Relaxed structures from a DFT study of interstitial B inside the layer in free-standing monolayer 2H-MoS2

They can include metastable forms and reference structures, such as a clean host or a free molecule. Learned potentials proposed many of the starting structures, and made any amorphous part.

A slab (BMo36S72, net moment 1 μB), relaxed in HSE06:
109
Lattice="18.902 0 0 -9.451 16.3696 0 0 0 19" pbc="T T F"
S -0.031 1.768 7.917
S 15.614 1.896 7.899
S 1.559 4.536 7.937
S -1.61 4.654 7.879
S 3.145 7.273 7.948
S 4.723 10.005 7.948
S 6.3 12.747 7.937
S -7.659 15.332 7.862
S 4.615 15.433 7.879
S 7.902 15.509 7.918
S 3.164 1.785 7.953
S 6.304 1.807 7.962
S 9.424 1.82 7.964
S 12.536 1.831 7.95
S 4.718 4.539 7.95
S 7.86 4.55 7.96
S 10.996 4.562 7.963
S 14.131 4.594 7.95
S -3.166 7.309 7.955
S -0.002 7.29 7.951
S 6.293 7.277 7.951
S 9.438 7.283 7.96
S 12.585 7.294 7.964
S -4.708 9.995 7.968
S -1.567 10.003 7.964
S 1.574 10.002 7.955
S 7.877 10.01 7.95
S 11.036 10.002 7.963
S -6.233 12.678 7.967
S -3.118 12.711 7.971
S 0.003 12.721 7.964
S 3.135 12.723 7.951
S 9.485 12.734 7.953
S -4.647 15.425 7.967
S -1.561 15.445 7.968
S 1.537 15.453 7.955
B 17.543 0.784 9.001
Mo -1.653 2.888 9.432
Mo 6.123 16.353 9.433
Mo 9.441 -0.001 9.516
Mo 1.567 2.709 9.474
Mo 4.721 2.716 9.497
Mo 7.859 2.733 9.512
Mo 10.988 2.739 9.509
Mo 14.103 2.768 9.485
Mo 3.134 5.448 9.488
Mo -3.17 5.494 9.492
Mo -0.022 5.461 9.483
Mo 6.285 5.459 9.501
Mo 9.427 5.468 9.51
Mo 12.571 5.481 9.509
Mo -1.576 8.189 9.508
Mo 1.576 8.183 9.5
Mo 4.72 8.185 9.496
Mo 7.864 8.193 9.501
Mo 11.012 8.193 9.513
Mo 14.17 8.191 9.516
Mo -6.277 10.886 9.521
Mo -3.132 10.9 9.523
Mo 0.009 10.906 9.514
Mo 3.15 10.909 9.5
Mo 6.298 10.927 9.488
Mo 9.457 10.919 9.497
Mo -7.792 13.599 9.506
Mo -4.677 13.611 9.524
Mo -1.557 13.628 9.523
Mo 1.57 13.637 9.508
Mo 4.709 13.654 9.483
Mo 7.887 13.654 9.474
Mo -9.122 16.177 9.458
Mo -6.225 16.314 9.506
Mo -3.117 16.359 9.52
Mo 3.106 16.364 9.492
S -0.042 1.773 10.936
S 7.892 15.514 10.937
S 3.137 1.807 11.029
S 12.564 1.827 11.043
S 15.69 1.852 10.996
S 1.554 4.518 11.023
S 4.705 4.541 11.04
S 14.149 4.572 11.043
S 0.003 7.267 11.044
S 3.147 7.263 11.042
S 6.288 7.28 11.048
S 4.732 10.009 11.042
S 7.868 10.02 11.04
S 3.157 12.73 11.044
S 9.452 12.745 11.029
S 6.313 12.76 11.023
S 6.291 1.821 11.06
S 9.429 1.825 11.063
S -1.601 4.59 11.062
S 7.853 4.556 11.057
S 10.999 4.56 11.058
S -3.156 7.286 11.058
S 9.429 7.287 11.057
S 12.583 7.287 11.063
S -4.71 9.99 11.074
S -1.558 9.992 11.067
S 1.586 9.995 11.055
S 11.017 10.007 11.06
S -6.251 12.686 11.072
S -3.117 12.71 11.079
S 0.017 12.72 11.067
S -7.726 15.371 11.138
S -4.664 15.436 11.072
S -1.557 15.45 11.074
S 1.561 15.456 11.058
S 4.674 15.458 11.062

A slab (BMo36S72, charge -1), relaxed in r2SCAN+rVV10:
109
Lattice="19.0338 0 0 -9.5169 16.4837 0 0 0 19" pbc="T T F"
S 6.349 1.831 7.944
S 9.513 1.83 7.945
S 4.757 4.577 7.948
S 7.932 4.58 7.945
S 11.106 4.577 7.949
S -1.585 4.713 7.873
S 3.174 7.33 7.944
S 6.346 7.326 7.945
S 9.517 7.326 7.945
S 12.689 7.329 7.945
S -3.178 7.364 7.942
S 0.007 7.364 7.942
S -4.751 10.075 7.94
S -1.585 10.085 7.939
S 1.581 10.076 7.941
S 4.756 10.071 7.945
S 7.931 10.078 7.948
S 11.106 10.071 7.944
S -6.311 12.794 7.941
S -3.16 12.813 7.938
S -0.01 12.813 7.939
S 3.141 12.794 7.942
S -7.809 15.499 7.87
S 4.638 15.499 7.872
S -4.718 15.553 7.941
S -1.585 15.56 7.94
S 1.547 15.553 7.942
S 0.002 1.831 7.99
S 3.18 1.82 7.952
S 12.682 1.82 7.953
S 15.861 1.83 7.991
S 1.581 4.589 7.952
S 14.282 4.589 7.953
S 6.332 12.822 7.953
S 9.531 12.822 7.952
S 7.931 15.573 7.992
B 17.45 0.908 9.493
Mo 4.765 2.742 9.5
Mo 7.931 2.749 9.5
Mo 11.097 2.742 9.501
Mo 1.598 2.753 9.5
Mo 14.265 2.753 9.502
Mo -1.585 3.008 9.501
Mo -3.16 5.548 9.501
Mo -0.011 5.548 9.501
Mo 3.171 5.502 9.5
Mo 6.346 5.495 9.5
Mo 9.517 5.495 9.5
Mo 12.691 5.502 9.501
Mo 4.76 8.241 9.5
Mo 7.931 8.242 9.5
Mo 11.103 8.242 9.5
Mo -4.762 8.258 9.5
Mo -1.586 8.269 9.501
Mo 1.591 8.258 9.5
Mo -6.331 10.976 9.499
Mo -3.167 10.991 9.5
Mo -0.004 10.991 9.501
Mo 3.16 10.976 9.501
Mo 6.338 10.988 9.5
Mo 9.525 10.988 9.499
Mo -7.874 13.719 9.499
Mo -4.732 13.721 9.499
Mo -1.585 13.73 9.5
Mo 1.561 13.721 9.501
Mo 4.704 13.719 9.501
Mo 7.932 13.727 9.501
Mo -9.282 16.35 9.5
Mo -6.3 16.445 9.499
Mo 3.129 16.446 9.501
Mo 6.113 16.35 9.501
Mo -3.154 16.479 9.499
Mo -0.017 16.479 9.501
S 0.002 1.83 11.012
S 3.181 1.82 11.048
S 12.682 1.82 11.049
S 15.861 1.83 11.012
S 1.581 4.589 11.049
S 14.282 4.59 11.049
S 6.332 12.822 11.049
S 9.531 12.822 11.047
S 7.932 15.572 11.01
S 6.349 1.83 11.055
S 9.513 1.83 11.056
S 4.757 4.577 11.052
S 7.931 4.58 11.055
S 11.106 4.578 11.052
S -1.585 4.712 11.13
S 3.174 7.329 11.056
S 6.347 7.326 11.055
S 9.517 7.326 11.055
S 12.688 7.33 11.056
S -3.179 7.365 11.059
S 0.007 7.365 11.059
S -4.752 10.076 11.06
S -1.586 10.085 11.062
S 1.581 10.076 11.061
S 4.757 10.071 11.056
S 7.932 10.078 11.052
S 11.106 10.071 11.055
S -6.311 12.794 11.058
S -3.16 12.813 11.061
S -0.011 12.813 11.062
S 3.14 12.794 11.06
S -7.808 15.499 11.129
S 4.638 15.499 11.13
S -4.718 15.553 11.058
S -1.586 15.56 11.06
S 1.547 15.553 11.06

A slab (BMo36S72, charge -1), relaxed in HSE06:
109
Lattice="18.902 0 0 -9.451 16.3696 0 0 0 19" pbc="T T F"
S -1.575 4.686 7.881
S -3.157 7.314 7.95
S 0.007 7.314 7.95
S -4.719 10.004 7.948
S -1.575 10.014 7.947
S 1.569 10.004 7.948
S -6.267 12.701 7.949
S -3.138 12.722 7.947
S -0.011 12.722 7.947
S 3.117 12.702 7.95
S -7.75 15.385 7.879
S -4.684 15.442 7.949
S 1.535 15.442 7.95
S 4.6 15.385 7.88
S -1.575 15.45 7.948
S -0.002 1.814 8.004
S 3.158 1.805 7.96
S 6.305 1.815 7.952
S 9.447 1.815 7.953
S 12.594 1.805 7.961
S 15.755 1.814 8.004
S 4.723 4.543 7.956
S 7.876 4.546 7.953
S 11.028 4.543 7.957
S 1.569 4.556 7.96
S 14.183 4.556 7.961
S 3.152 7.277 7.953
S 6.302 7.272 7.953
S 9.45 7.272 7.953
S 12.6 7.277 7.953
S 4.723 9.998 7.953
S 7.876 10.004 7.957
S 11.029 9.998 7.953
S 6.288 12.729 7.961
S 9.465 12.729 7.961
S 7.876 15.463 8.005
B 17.329 0.904 9.497
Mo 1.588 2.733 9.5
Mo 4.732 2.72 9.5
Mo 7.876 2.727 9.5
Mo 11.02 2.72 9.5
Mo 14.164 2.733 9.501
Mo -1.574 2.99 9.501
Mo -3.14 5.512 9.5
Mo -0.01 5.512 9.5
Mo 3.149 5.462 9.5
Mo 6.301 5.454 9.5
Mo 9.45 5.454 9.5
Mo 12.603 5.462 9.5
Mo -4.73 8.2 9.5
Mo -1.575 8.212 9.5
Mo 1.58 8.2 9.5
Mo 4.727 8.182 9.501
Mo 7.876 8.182 9.5
Mo 11.025 8.182 9.5
Mo -6.287 10.897 9.5
Mo -3.145 10.913 9.5
Mo -0.005 10.913 9.501
Mo 3.137 10.897 9.501
Mo 6.293 10.908 9.501
Mo 9.459 10.908 9.5
Mo -7.819 13.618 9.5
Mo -4.699 13.623 9.5
Mo -1.575 13.633 9.5
Mo 1.549 13.623 9.501
Mo 4.669 13.618 9.501
Mo 7.876 13.625 9.501
Mo -9.218 16.233 9.5
Mo 6.069 16.233 9.5
Mo -6.254 16.329 9.5
Mo 3.104 16.329 9.5
Mo -3.132 16.362 9.5
Mo -0.018 16.362 9.5
S -0.002 1.814 10.997
S 3.158 1.805 11.04
S 6.305 1.815 11.048
S 9.446 1.815 11.048
S 12.594 1.805 11.04
S 15.755 1.813 10.997
S 4.723 4.543 11.044
S 7.876 4.545 11.047
S 11.028 4.543 11.044
S 1.57 4.556 11.04
S 14.182 4.556 11.04
S 3.152 7.277 11.048
S 6.302 7.272 11.047
S 9.45 7.272 11.047
S 12.6 7.277 11.048
S 4.723 9.998 11.048
S 7.876 10.004 11.044
S 11.029 9.998 11.048
S 6.288 12.729 11.04
S 9.465 12.729 11.04
S 7.876 15.463 10.996
S -1.575 4.687 11.12
S -3.157 7.315 11.051
S 0.007 7.315 11.051
S -4.719 10.004 11.053
S -1.575 10.014 11.054
S 1.569 10.004 11.053
S -6.267 12.701 11.051
S -3.138 12.722 11.054
S -0.012 12.722 11.054
S 3.117 12.702 11.051
S -7.75 15.385 11.12
S -4.684 15.442 11.051
S 1.535 15.442 11.051
S 4.6 15.386 11.121
S -1.575 15.45 11.053

A slab (BMo36S72, charge -2, net moment 1 μB), relaxed in r2SCAN+rVV10:
109
Lattice="19.0338 0 0 -9.5169 16.4837 0 0 0 19" pbc="T T F"
S 8.239 15.403 7.621
S 15.983 1.774 7.866
S 0.093 1.884 7.989
S 6.304 12.825 8.047
S 9.569 12.772 8.01
S -7.819 15.557 8.008
S 3.235 1.834 8.066
S 6.38 1.826 8.128
S -1.597 4.613 8.058
S 1.616 4.6 8.053
S 4.787 4.579 8.095
S 7.953 4.567 8.134
S 14.257 4.563 8.146
S -3.185 7.326 8.098
S -0.004 7.344 8.066
S 3.181 7.332 8.075
S 6.356 7.319 8.09
S 9.531 7.309 8.109
S 12.691 7.324 8.112
S -4.753 10.068 8.093
S -1.597 10.08 8.09
S 1.572 10.079 8.083
S 4.746 10.073 8.07
S 7.937 10.06 8.062
S 11.123 10.057 8.075
S -6.311 12.808 8.067
S -3.165 12.819 8.104
S -0.019 12.822 8.118
S 3.133 12.829 8.11
S -4.72 15.563 8.096
S -1.586 15.565 8.14
S 9.544 1.824 8.174
S 12.708 1.806 8.239
S 11.117 4.556 8.166
S 1.542 15.562 8.158
S 4.659 15.573 8.151
B 16.788 0.213 8.305
Mo 7.955 13.719 9.51
Mo -9.454 16.48 9.479
Mo -1.543 2.753 9.568
Mo 1.63 2.753 9.59
Mo 0.012 5.504 9.603
Mo 3.186 5.502 9.629
Mo -1.587 8.248 9.637
Mo 1.587 8.241 9.628
Mo 4.764 8.246 9.632
Mo 7.936 8.246 9.64
Mo -6.342 10.99 9.637
Mo 3.159 10.98 9.639
Mo 6.347 10.99 9.605
Mo 9.531 10.993 9.604
Mo -7.916 13.738 9.583
Mo -4.756 13.732 9.649
Mo -6.323 16.482 9.622
Mo 7.94 2.744 9.702
Mo 11.104 2.745 9.745
Mo 4.777 2.751 9.655
Mo 6.352 5.501 9.661
Mo 9.525 5.498 9.691
Mo 12.684 5.529 9.704
Mo 15.852 5.506 9.661
Mo -4.759 8.252 9.66
Mo 11.107 8.256 9.657
Mo -3.179 10.988 9.655
Mo -0.014 10.978 9.654
Mo -1.603 13.724 9.682
Mo 1.545 13.72 9.694
Mo 4.736 13.718 9.656
Mo -3.176 16.475 9.682
Mo -0.033 16.468 9.724
Mo 14.3 2.841 9.805
Mo 3.091 16.391 9.769
Mo 15.426 0.236 9.871
S 7.838 15.629 10.959
S 0.017 1.799 11.09
S 6.396 12.837 11.132
S 9.496 12.858 11.118
S -7.969 15.578 11.127
S 3.17 1.831 11.183
S 6.334 1.831 11.236
S -1.547 4.571 11.152
S 1.59 4.57 11.163
S 4.755 4.589 11.203
S 7.925 4.594 11.238
S -3.159 7.336 11.207
S 0.005 7.315 11.177
S 3.175 7.331 11.184
S 6.346 7.345 11.199
S 9.515 7.353 11.217
S 12.685 7.37 11.233
S -4.767 10.083 11.209
S -1.594 10.061 11.206
S 1.584 10.057 11.195
S 4.773 10.084 11.178
S 7.936 10.097 11.168
S 11.093 10.101 11.192
S -6.369 12.831 11.18
S -3.195 12.807 11.222
S -0.028 12.784 11.236
S 3.163 12.783 11.213
S -4.783 15.56 11.211
S 9.503 1.828 11.28
S 12.686 1.823 11.301
S 15.941 2.025 11.318
S 11.105 4.602 11.266
S 14.272 4.674 11.294
S -1.627 15.545 11.257
S 1.502 15.508 11.305
S 4.639 15.439 11.379

A slab (BMo36S72, charge -2, net moment 1 μB), relaxed in r2SCAN+rVV10:
109
Lattice="19.0338 0 0 -9.5169 16.4837 0 0 0 19" pbc="T T F"
S 8.309 15.326 7.617
S -7.673 15.473 7.914
S -0.084 1.844 8.029
S 3.191 1.822 8.035
S 1.565 4.57 8.045
S 7.942 10.066 8.047
S 9.662 12.699 7.959
S -6.232 12.755 8.033
S 6.293 12.856 8.025
S 6.361 1.829 8.096
S -1.638 4.603 8.092
S 4.757 4.578 8.069
S 7.93 4.581 8.114
S -3.178 7.336 8.105
S -0.008 7.328 8.072
S 3.167 7.324 8.06
S 6.343 7.326 8.073
S 9.521 7.321 8.103
S 12.69 7.334 8.119
S -4.718 10.049 8.086
S 11.154 10.031 8.066
S -1.571 10.067 8.086
S 1.583 10.077 8.07
S 4.751 10.081 8.051
S -3.119 12.798 8.082
S 0.006 12.82 8.1
S 3.147 12.848 8.093
S -4.658 15.54 8.058
S -1.564 15.563 8.111
S 1.546 15.582 8.139
S 9.514 1.843 8.153
S 12.646 1.854 8.221
S 15.713 1.936 8.166
S 11.089 4.585 8.158
S 14.225 4.638 8.15
S 4.684 15.637 8.179
B 7.641 16.266 8.952
Mo 8.062 13.639 9.441
Mo -9.277 16.322 9.401
Mo -7.823 13.691 9.542
Mo 1.566 2.714 9.563
Mo 4.746 2.742 9.617
Mo -0.01 5.493 9.618
Mo 3.157 5.485 9.609
Mo 6.326 5.503 9.639
Mo -1.578 8.246 9.645
Mo 1.588 8.239 9.619
Mo 4.754 8.248 9.614
Mo 7.924 8.256 9.626
Mo -6.301 10.965 9.627
Mo -3.146 10.979 9.648
Mo 0.007 10.981 9.643
Mo 3.17 10.992 9.621
Mo 6.351 11.009 9.581
Mo 9.568 10.969 9.59
Mo -4.703 13.71 9.623
Mo 4.713 13.774 9.647
Mo -6.264 16.447 9.579
Mo 7.908 2.755 9.678
Mo 11.061 2.773 9.734
Mo 17.334 2.802 9.659
Mo -3.189 5.541 9.682
Mo 9.495 5.514 9.682
Mo 12.66 5.551 9.708
Mo -4.749 8.255 9.668
Mo 11.107 8.253 9.658
Mo -1.575 13.723 9.662
Mo 1.561 13.732 9.674
Mo -3.152 16.473 9.651
Mo -0.034 16.481 9.699
Mo 14.221 2.883 9.765
Mo 3.066 16.453 9.754
Mo 15.439 0.29 9.895
S 7.903 15.608 10.842
S -0.033 1.701 11.046
S 3.14 1.804 11.134
S 1.569 4.524 11.144
S 7.936 10.112 11.147
S 9.571 12.83 11.096
S 6.422 12.877 11.089
S -7.858 15.507 11.117
S 6.305 1.831 11.204
S -1.572 4.613 11.205
S 4.727 4.574 11.174
S 7.89 4.599 11.22
S 0.018 7.317 11.18
S 3.17 7.317 11.166
S 6.328 7.347 11.179
S -3.154 7.362 11.227
S 9.492 7.364 11.21
S 12.679 7.384 11.24
S -4.736 10.083 11.211
S -1.565 10.066 11.205
S 1.603 10.061 11.182
S 4.781 10.095 11.156
S 11.118 10.093 11.189
S -6.307 12.804 11.161
S -3.155 12.803 11.208
S -0.004 12.792 11.22
S 3.172 12.796 11.195
S -4.736 15.545 11.182
S -1.612 15.549 11.234
S 9.464 1.839 11.26
S 12.631 1.856 11.29
S 11.064 4.624 11.264
S 14.244 4.71 11.289
S 1.493 15.531 11.279
S 15.816 2.067 11.383
S 4.591 15.487 11.379

A slab (BMo36S72, charge -2, net moment 1 μB), relaxed in r2SCAN+rVV10:
109
Lattice="19.0338 0 0 -9.5169 16.4837 0 0 0 19" pbc="T T F"
S 6.349 1.832 7.946
S 9.512 1.831 7.945
S 7.932 4.579 7.948
S -1.584 4.706 7.873
S 3.174 7.328 7.947
S 6.346 7.328 7.948
S 9.516 7.326 7.948
S 12.689 7.327 7.947
S -3.179 7.362 7.943
S 0.005 7.361 7.944
S -4.755 10.075 7.943
S -1.587 10.082 7.942
S 1.581 10.075 7.943
S 4.756 10.07 7.945
S 11.104 10.072 7.946
S -6.315 12.795 7.943
S -3.163 12.814 7.942
S -0.014 12.812 7.942
S 3.14 12.793 7.944
S -7.813 15.504 7.869
S 4.635 15.498 7.861
S -4.723 15.554 7.944
S -1.586 15.561 7.943
S 1.546 15.553 7.944
S 0.004 1.831 7.991
S 3.18 1.821 7.952
S 12.684 1.817 7.955
S 15.86 1.824 7.988
S 1.582 4.589 7.951
S 4.756 4.577 7.951
S 11.108 4.577 7.95
S 14.282 4.586 7.952
S 7.932 10.079 7.95
S 6.331 12.825 7.956
S 9.528 12.825 7.954
S 7.927 15.575 7.988
B 17.436 0.9 9.494
Mo 4.763 2.741 9.5
Mo 7.932 2.748 9.5
Mo 11.095 2.742 9.5
Mo 1.602 2.756 9.5
Mo 14.268 2.751 9.5
Mo -1.591 3 9.5
Mo -3.16 5.54 9.5
Mo -0.008 5.542 9.5
Mo 3.168 5.5 9.5
Mo 6.346 5.495 9.5
Mo 9.519 5.493 9.5
Mo 12.695 5.499 9.5
Mo 4.759 8.243 9.5
Mo 7.931 8.246 9.5
Mo 11.104 8.243 9.5
Mo -4.763 8.256 9.5
Mo -1.587 8.265 9.5
Mo 1.588 8.256 9.5
Mo -6.335 10.975 9.5
Mo -3.168 10.989 9.5
Mo -0.005 10.987 9.5
Mo 3.163 10.975 9.5
Mo 6.336 10.986 9.5
Mo 9.525 10.991 9.5
Mo -7.88 13.726 9.5
Mo -4.737 13.722 9.5
Mo -1.589 13.732 9.5
Mo 1.561 13.721 9.5
Mo 4.7 13.729 9.5
Mo 7.931 13.733 9.5
Mo -9.292 16.347 9.5
Mo 6.105 16.343 9.5
Mo -6.305 16.449 9.5
Mo 3.134 16.438 9.5
Mo -3.158 16.478 9.5
Mo -0.015 16.482 9.5
S 0.004 1.831 11.009
S 3.18 1.821 11.048
S 12.684 1.817 11.045
S 15.86 1.824 11.011
S 1.582 4.589 11.049
S 4.756 4.577 11.05
S 14.282 4.585 11.048
S 6.331 12.825 11.045
S 9.527 12.825 11.046
S 7.927 15.575 11.012
S 6.349 1.832 11.054
S 9.512 1.831 11.055
S 7.932 4.579 11.053
S 11.108 4.577 11.05
S -1.584 4.706 11.127
S 3.174 7.328 11.054
S 6.346 7.328 11.053
S 9.516 7.326 11.052
S 12.689 7.327 11.054
S -3.179 7.361 11.057
S 0.005 7.361 11.056
S -4.755 10.075 11.058
S -1.587 10.081 11.059
S 1.581 10.075 11.058
S 4.756 10.07 11.055
S 7.932 10.079 11.05
S 11.104 10.072 11.054
S -6.315 12.795 11.057
S -3.163 12.814 11.059
S -0.014 12.812 11.059
S 3.14 12.793 11.057
S -7.814 15.504 11.131
S 4.636 15.498 11.139
S -4.723 15.554 11.056
S -1.586 15.561 11.058
S 1.547 15.553 11.057

A slab (BMo36S72, net moment 1 μB), relaxed in r2SCAN+rVV10:
109
Lattice="19.0338 0 0 -9.5169 16.4837 0 0 0 19" pbc="T T F"
S 7.931 14.881 7.329
S 6.265 12.761 8.443
S 9.597 12.761 8.443
S -0.014 1.834 8.534
S 3.167 1.837 8.531
S 6.343 1.833 8.524
S 9.52 1.833 8.524
S 12.696 1.837 8.53
S 15.877 1.834 8.534
S -1.585 4.578 8.541
S 1.581 4.576 8.533
S 4.755 4.574 8.525
S 7.931 4.573 8.522
S 11.108 4.574 8.525
S 14.282 4.576 8.532
S -3.169 7.323 8.526
S -0.002 7.323 8.526
S 3.166 7.317 8.519
S 6.341 7.311 8.511
S 9.522 7.311 8.511
S 12.696 7.317 8.518
S 7.931 10.044 8.473
S -4.749 10.069 8.51
S -1.585 10.071 8.518
S 1.578 10.068 8.51
S 4.741 10.05 8.493
S 11.122 10.05 8.493
S -6.321 12.821 8.49
S -3.167 12.822 8.513
S -0.004 12.822 8.513
S 3.15 12.821 8.49
S -7.95 15.601 8.516
S -4.76 15.576 8.516
S -1.586 15.571 8.518
S 1.589 15.576 8.515
S 4.779 15.6 8.516
B 7.932 15.86 8.696
Mo 7.931 13.76 9.87
Mo 6.345 10.973 10.025
Mo 9.518 10.972 10.025
Mo -7.923 13.74 10.024
Mo 4.752 13.739 10.024
Mo 0.003 0.035 10.111
Mo 3.172 -0.001 10.078
Mo 6.345 0 10.075
Mo 9.518 -0.001 10.075
Mo 12.691 -0.001 10.078
Mo 15.86 0.035 10.111
Mo 4.757 2.746 10.083
Mo 7.931 2.745 10.08
Mo 11.105 2.746 10.083
Mo 14.281 2.75 10.092
Mo -1.585 2.752 10.105
Mo 1.582 2.75 10.093
Mo -3.172 5.5 10.09
Mo 0.002 5.5 10.09
Mo 3.172 5.494 10.082
Mo 6.345 5.491 10.076
Mo 9.518 5.491 10.076
Mo 12.691 5.494 10.082
Mo -4.758 8.244 10.075
Mo -1.586 8.245 10.08
Mo 1.587 8.244 10.075
Mo 4.758 8.237 10.065
Mo 7.931 8.236 10.056
Mo 11.105 8.237 10.065
Mo -6.342 10.99 10.053
Mo -3.171 10.991 10.07
Mo 0 10.991 10.07
Mo 3.171 10.99 10.053
Mo -4.756 13.738 10.064
Mo -1.586 13.738 10.072
Mo 1.585 13.738 10.064
S 6.394 12.85 11.515
S 9.469 12.85 11.515
S 3.173 1.826 11.639
S 6.346 1.828 11.636
S 9.518 1.828 11.635
S 12.69 1.826 11.639
S 1.59 4.584 11.645
S 4.76 4.579 11.637
S 7.932 4.578 11.634
S 11.103 4.579 11.637
S 14.273 4.584 11.645
S -3.174 7.336 11.639
S 0.003 7.337 11.639
S 3.176 7.332 11.631
S 6.348 7.33 11.622
S 9.515 7.33 11.622
S 12.686 7.332 11.631
S -4.765 10.082 11.622
S -1.586 10.081 11.63
S 1.593 10.082 11.622
S 4.769 10.085 11.604
S 7.932 10.084 11.595
S 11.094 10.084 11.604
S -6.359 12.824 11.604
S -3.175 12.823 11.625
S 0.004 12.823 11.625
S 3.187 12.824 11.604
S -7.925 15.543 11.628
S 4.754 15.543 11.628
S 7.931 15.514 11.573
S -4.758 15.563 11.629
S -1.585 15.566 11.63
S 1.587 15.563 11.628
S 0.001 1.847 11.671
S 15.862 1.847 11.67
S -1.586 4.592 11.651

A slab (BMo36S72, net moment 1 μB), relaxed in HSE06:
109
Lattice="18.902 0 0 -9.451 16.3696 0 0 0 19" pbc="T T F"
S 7.88 14.746 7.343
S 6.217 12.67 8.444
S 9.537 12.669 8.444
S -0.015 1.825 8.536
S 3.145 1.826 8.533
S 6.299 1.821 8.528
S 9.454 1.821 8.529
S 12.608 1.826 8.534
S 15.767 1.826 8.536
S -1.575 4.548 8.546
S 1.569 4.546 8.536
S 4.722 4.543 8.53
S 7.877 4.542 8.527
S 11.031 4.543 8.53
S 14.183 4.546 8.537
S -3.147 7.273 8.532
S -0.002 7.273 8.531
S 3.144 7.266 8.523
S 6.297 7.26 8.515
S 9.456 7.26 8.515
S 12.609 7.267 8.524
S -4.716 9.999 8.515
S -1.575 10.002 8.523
S 1.567 9.999 8.515
S 4.707 9.98 8.496
S 7.877 9.973 8.476
S 11.046 9.979 8.496
S -6.275 12.731 8.493
S -3.144 12.733 8.517
S -0.005 12.733 8.517
S 3.126 12.732 8.492
S -7.893 15.494 8.517
S -4.726 15.469 8.519
S -1.574 15.464 8.522
S 1.577 15.469 8.519
S 4.744 15.495 8.517
B 7.871 15.748 8.685
Mo 7.877 13.661 9.86
Mo -6.298 10.915 10.049
Mo 3.149 10.915 10.049
Mo 6.3 10.896 10.019
Mo 9.453 10.896 10.019
Mo -7.867 13.643 10.017
Mo 4.718 13.644 10.017
Mo 0.002 0.036 10.102
Mo 3.15 0.001 10.072
Mo 6.301 0 10.071
Mo 9.452 0 10.071
Mo 12.603 0.001 10.072
Mo 15.751 0.036 10.103
Mo -1.575 2.735 10.1
Mo 1.571 2.732 10.087
Mo 4.725 2.728 10.079
Mo 7.876 2.727 10.076
Mo 11.028 2.728 10.079
Mo 14.182 2.732 10.088
Mo -3.151 5.463 10.087
Mo 0.001 5.462 10.087
Mo 3.15 5.456 10.079
Mo 6.301 5.453 10.073
Mo 9.452 5.453 10.073
Mo 12.603 5.457 10.079
Mo -4.725 8.187 10.072
Mo -1.575 8.189 10.078
Mo 1.576 8.187 10.072
Mo 4.724 8.18 10.061
Mo 7.876 8.179 10.052
Mo 11.029 8.18 10.061
Mo -3.149 10.916 10.067
Mo 0 10.916 10.067
Mo -4.723 13.644 10.059
Mo -1.575 13.643 10.068
Mo 1.574 13.644 10.059
S 6.351 12.762 11.498
S 9.402 12.762 11.498
S 3.151 1.813 11.625
S 6.301 1.816 11.623
S 9.451 1.816 11.624
S 12.602 1.813 11.626
S 4.727 4.548 11.625
S 7.876 4.547 11.622
S 11.025 4.548 11.626
S -1.574 4.561 11.64
S 1.579 4.552 11.633
S 14.174 4.553 11.633
S -3.152 7.287 11.628
S 0.004 7.286 11.628
S 3.154 7.281 11.619
S 6.304 7.28 11.61
S 9.449 7.28 11.61
S 12.598 7.282 11.62
S -4.732 10.013 11.611
S -1.574 10.012 11.619
S 1.583 10.013 11.61
S 4.736 10.015 11.591
S 7.876 10.015 11.581
S 11.017 10.015 11.591
S -6.315 12.736 11.591
S -3.153 12.735 11.613
S 0.004 12.735 11.613
S 3.166 12.736 11.591
S -7.872 15.436 11.611
S 4.722 15.435 11.612
S 7.877 15.402 11.552
S -4.726 15.456 11.615
S -1.575 15.459 11.618
S 1.576 15.456 11.616
S 0.001 1.834 11.656
S 15.752 1.835 11.657
